Relaxed crystal structures

SrAl2S4 (P4/nbm), relaxed in r2SCAN:
{"group": "P4/nbm", "origin": 1, "cell": {"a": 7.482, "c": 5.915}, "sites": [["Sr", "2a", 0, 0, 0], ["Al", "2c", 0, 0.5, 0], ["Al", "2d", 0, 0.5, 0.5], ["S", "8m", 0.1617, 0.6617, 0.2474]]}

SrAlBS4 (P4/nbm), relaxed in PBE:
{"group": "P4/nbm", "origin": 1, "cell": {"a": 7.406, "c": 5.518}, "sites": [["Sr", "2a", 0, 0, 0], ["Al", "2c", 0, 0.5, 0], ["B", "2d", 0, 0.5, 0.5], ["S", "8m", 0.1513, 0.6513, 0.2834]]}

Li3SrAlS4 (I222), relaxed in PBE:
{"group": "I222", "cell": {"a": 6.163, "b": 6.592, "c": 8.99}, "sites": [["Sr", "2a", 0, 0, 0], ["Al", "2c", 0, 0, 0.5], ["Li", "2d", 0, 0.5, 0], ["Li", "4j", 0, 0.5, 0.2888], ["S", "8k", 0.2244, 0.1937, 0.3584]]}

SrAlF5 (C2/c), relaxed in PBE:
{"group": "C2/c", "cell": {"a": 9.147, "b": 6.658, "c": 7.657, "beta": 114.76}, "sites": [["Sr", "4e", 0, 0.5436, 0.25], ["Al", "4a", 0, 0, 0], ["F", "4e", 0, 0.9478, 0.25], ["F", "8f", 0.0103, 0.7273, 0.9742], ["F", "8f", 0.787, 0.9849, 0.8919]]}

SrAlH4Cl (Pmmn), relaxed in PBE:
{"group": "Pmmn", "origin": 2, "cell": {"a": 5.453, "b": 4.669, "c": 8.111}, "sites": [["Sr", "2a", 0.25, 0.25, 0.2094], ["Cl", "2b", 0.25, 0.75, -0.0595], ["Al", "2a", 0.25, 0.25, 0.6238], ["H", "4e", 0.25, 0.5181, 0.4968], ["H", "4f", 0.5004, 0.25, 0.7359]]}

SrAlH4Cl (P3m1), relaxed in r2SCAN:
{"group": "P3m1", "cell": {"a": 5.182, "c": 4.258}, "sites": [["Sr", "1a", 0, 0, 0], ["Al", "1b", "1/3", "2/3", 0.4238], ["H", "1b", "1/3", "2/3", 0.0379], ["H", "3d", 0.1586, 0.8414, 0.5155], ["Cl", "1c", "2/3", "1/3", 0.0274]]}
